Relaxed structures: P3221 SiO2(10-10) on R-3c GaF3(01-12)

1 cell of SiO2(10-10) on 1 of GaF3(01-12), with [1-210] along [2-1-10]; the film is strained by −0.9% and −3.3% in the plane and +1.3% along its normal. The learned potential PET-MAD placed the film on the substrate, for up to three pairs of terminations. DFT then relaxed up to 6 Å on each side of the interface, with the rest of the substrate held and the rest of the film rigid, and the same atoms of each slab alone.

The interface (36 F, 12 Ga, 30 O and 15 Si atoms), relaxed in r2SCAN+rVV10:
93
Lattice="4.8291 0 0 0 5.2051 0 0 0 57.6" pbc="T T F"
F 1.796 4.509 7.111
F 3.488 2.786 8.329
F 4.035 0.238 8.387
Ga 2.459 4.38 8.72
Ga 4.826 1.753 9.059
F 1.561 0.807 9.325
F 0.973 3.287 9.335
F 3.027 4.224 10.584
F 4.108 1.61 10.743
F 1.517 2.462 11.95
F 0.891 5.069 11.944
Ga 2.425 4.059 12.39
Ga 0.007 1.45 12.467
F 3.293 0.453 12.907
F 3.95 3.056 12.907
F 0.657 1.268 14.192
F 1.757 3.871 14.192
F 3.293 2.083 15.477
F 3.95 4.686 15.477
Ga 0 1.087 15.958
Ga 2.415 3.69 15.958
F 1.536 0.091 16.439
F 0.879 2.693 16.439
F 4.172 0.906 17.724
F 3.072 3.508 17.724
F 1.536 1.721 19.009
F 0.879 4.324 19.009
Ga 0 0.725 19.49
Ga 2.415 3.327 19.49
F 3.95 2.331 19.97
F 3.293 4.934 19.97
F 0.657 0.543 21.255
F 1.757 3.146 21.255
F 3.293 1.359 22.54
F 3.95 3.961 22.54
Ga 0.006 0.363 22.983
Ga 2.421 2.959 23.052
F 0.879 1.959 23.484
F 1.526 4.564 23.497
F 4.162 0.225 24.72
F 2.973 2.761 24.852
F 0.862 3.651 26.129
F 1.535 1.02 26.241
Ga 4.8 0.045 26.444
Ga 2.4 2.663 26.723
F 3.27 4.328 26.894
F 4.01 1.638 27.028
F 0.324 4.867 28.436
O 2.021 2.722 28.507
O 2.948 0.491 29.57
Si 4.483 0.159 29.834
Si 2.058 1.849 29.818
O 0.547 1.408 30.244
O 4.644 4.176 30.884
O 2.653 2.504 31.168
Si 3.585 3.55 31.938
O 2.616 4.693 32.542
O 4.449 2.901 33.13
O 0.515 0.534 33.732
Si 2.022 0.007 33.941
Si 4.432 1.758 34.265
O 2.931 1.222 34.477
O 2.043 4.047 35.056
O 0.159 2.313 35.668
Si 1.109 3.485 36.241
O 0.159 4.657 36.815
O 2.043 2.921 37.423
O 2.929 0.54 38.005
Si 4.431 0.006 38.218
Si 2.018 1.758 38.542
O 0.516 1.222 38.754
O 4.457 4.047 39.334
O 2.574 2.313 39.946
Si 3.524 3.485 40.518
O 2.574 4.657 41.092
O 4.458 2.921 41.7
O 0.515 0.54 42.283
Si 2.016 0.006 42.495
Si 4.432 1.758 42.82
O 2.931 1.222 43.031
O 2.043 4.047 43.611
O 0.148 2.316 44.227
Si 1.113 3.478 44.792
O 0.186 4.67 45.373
O 2.041 2.889 45.971
O 2.954 0.52 46.639
Si 4.463 5.184 46.791
Si 2.028 1.755 47.115
O 0.544 1.183 47.365
O 4.481 3.954 47.847
O 2.552 2.363 48.52
Si 3.557 3.48 49.089
O 3.586 4.068 50.471

The strained slab of P3221 SiO2(10-10) alone (30 O and 15 Si atoms), relaxed in r2SCAN+rVV10:
45
Lattice="4.8291 0 0 0 5.2051 0 0 0 34.56" pbc="T T F"
O 3.365 1.173 6.564
O 2.173 3.771 6.864
Si 2.297 2.286 7.174
O 0.998 1.476 7.717
Si 4.351 0.931 7.813
O 4.437 4.722 8.578
O 3.382 2.179 8.695
Si 3.696 3.629 9.494
O 2.432 4.445 10.089
O 4.531 3.017 10.746
O 0.509 0.563 11.227
Si 1.997 5.189 11.453
Si 4.42 1.762 11.789
O 2.919 1.227 12.001
O 2.031 4.051 12.581
O 0.147 2.317 13.193
Si 1.098 3.489 13.765
O 0.147 4.661 14.339
O 2.032 2.925 14.948
O 2.918 0.544 15.53
Si 4.419 0.01 15.742
Si 2.006 1.762 16.067
O 0.504 1.227 16.279
O 4.446 4.051 16.858
O 2.562 2.317 17.47
Si 3.512 3.489 18.043
O 2.562 4.661 18.616
O 4.447 2.925 19.225
O 0.503 0.544 19.807
Si 2.005 0.01 20.02
Si 4.42 1.762 20.344
O 2.919 1.227 20.556
O 2.031 4.051 21.136
O 0.137 2.32 21.752
Si 1.101 3.482 22.316
O 0.175 4.674 22.898
O 2.029 2.893 23.496
O 2.942 0.524 24.164
Si 4.451 5.189 24.316
Si 2.017 1.759 24.64
O 0.532 1.187 24.89
O 4.469 3.959 25.372
O 2.541 2.367 26.044
Si 3.545 3.484 26.613
O 3.574 4.072 27.996

The interface (36 F, 12 Ga, 30 O and 15 Si atoms), relaxed in r2SCAN+rVV10:
93
Lattice="4.8291 0 0 0 5.2051 0 0 0 56" pbc="T T F"
F 1.796 4.509 6.867
F 4.035 0.238 8.143
F 3.488 2.786 8.085
Ga 2.459 4.38 8.476
Ga 4.826 1.753 8.815
F 1.561 0.807 9.081
F 0.973 3.287 9.092
F 3.027 4.224 10.341
F 4.108 1.61 10.5
F 1.517 2.462 11.706
F 0.891 5.069 11.701
Ga 2.425 4.059 12.146
Ga 0.007 1.45 12.223
F 3.293 0.453 12.663
F 3.95 3.056 12.663
F 0.657 1.268 13.948
F 1.757 3.871 13.948
F 3.293 2.083 15.233
F 3.95 4.686 15.233
Ga 0 1.087 15.714
Ga 2.415 3.69 15.714
F 1.536 0.091 16.195
F 0.879 2.693 16.195
F 4.172 0.906 17.48
F 3.072 3.508 17.48
F 1.536 1.721 18.765
F 0.879 4.324 18.765
Ga 0 0.725 19.246
Ga 2.415 3.327 19.246
F 3.95 2.331 19.727
F 3.293 4.934 19.727
F 0.657 0.543 21.012
F 1.757 3.146 21.012
F 3.293 1.359 22.297
F 3.95 3.961 22.297
Ga 0.004 0.362 22.752
Ga 2.42 2.962 22.794
F 0.883 1.959 23.244
F 1.526 4.562 23.245
F 4.165 0.17 24.496
F 3.032 2.814 24.58
F 1.594 0.989 25.798
F 0.945 3.66 25.911
Ga 0.034 0.038 26.216
Ga 2.462 2.618 26.407
F 4.075 1.646 26.694
F 3.401 4.251 26.82
O 1.951 2.344 28.136
F 0.623 0.08 28.177
Si 1.506 1.155 29.058
O 2.656 0.209 29.661
O 0.553 1.665 30.256
O 4.607 4.128 30.792
Si 3.117 4.688 31.021
Si 0.667 2.89 31.311
O 2.186 3.421 31.409
O 3.089 0.548 32.235
O 0.142 2.365 32.74
Si 4.058 1.179 33.357
O 0.212 0.036 33.934
O 3.148 1.771 34.545
O 2.263 4.151 35.127
Si 0.761 4.685 35.34
Si 3.174 2.933 35.664
O 4.676 3.469 35.876
O 0.735 0.645 36.456
O 2.618 2.378 37.068
Si 1.668 1.206 37.64
O 2.618 0.034 38.214
O 0.734 1.771 38.823
O 4.677 4.151 39.405
Si 3.176 4.685 39.617
Si 0.76 2.933 39.942
O 2.261 3.469 40.154
O 3.149 0.645 40.733
O 0.204 2.378 41.345
Si 4.083 1.206 41.918
O 0.204 0.034 42.492
O 3.148 1.771 43.1
O 2.263 4.151 43.682
Si 0.761 4.685 43.895
Si 3.185 2.908 44.227
O 4.672 3.486 44.452
O 0.651 0.728 44.945
O 2.748 2.171 45.594
Si 1.476 1.366 46.187
O 1.801 5.16 47.037
O 0.748 2.467 47.105
Si 0.835 3.883 47.869
O 4.186 4.424 47.971
Si 2.893 0.008 48.567
O 3.031 1.46 48.999
O 1.83 4.066 49.119

The strained slab of P3221 SiO2(10-10) alone (30 O and 15 Si atoms), relaxed in r2SCAN+rVV10:
45
Lattice="4.8291 0 0 0 5.2051 0 0 0 34.56" pbc="T T F"
O 1.688 1.898 6.603
Si 1.669 1.236 7.951
O 2.644 0.091 8.524
O 0.721 1.666 9.2
O 4.66 4.115 9.689
Si 3.17 4.68 9.917
Si 0.739 2.903 10.242
O 2.249 3.441 10.395
O 3.156 0.603 11.073
O 0.189 2.39 11.667
Si 4.091 1.198 12.244
O 0.226 0.037 12.817
O 3.163 1.77 13.428
O 2.277 4.15 14.011
Si 0.775 4.684 14.223
Si 3.189 2.932 14.547
O 4.69 3.468 14.759
O 0.749 0.644 15.339
O 2.633 2.378 15.951
Si 1.682 1.205 16.524
O 2.633 0.034 17.097
O 0.748 1.77 17.706
O 4.691 4.15 18.288
Si 3.19 4.684 18.5
Si 0.774 2.932 18.825
O 2.276 3.468 19.037
O 3.164 0.644 19.617
O 0.218 2.378 20.229
Si 4.097 1.205 20.801
O 0.218 0.034 21.375
O 3.163 1.77 21.983
O 2.277 4.15 22.566
Si 0.775 4.684 22.778
Si 3.199 2.907 23.111
O 4.686 3.485 23.335
O 0.666 0.727 23.828
O 2.763 2.17 24.477
Si 1.49 1.365 25.07
O 1.816 5.159 25.92
O 0.763 2.466 25.988
Si 0.85 3.882 26.753
O 4.2 4.423 26.854
Si 2.908 0.007 27.45
O 3.045 1.459 27.882
O 1.845 4.066 28.002
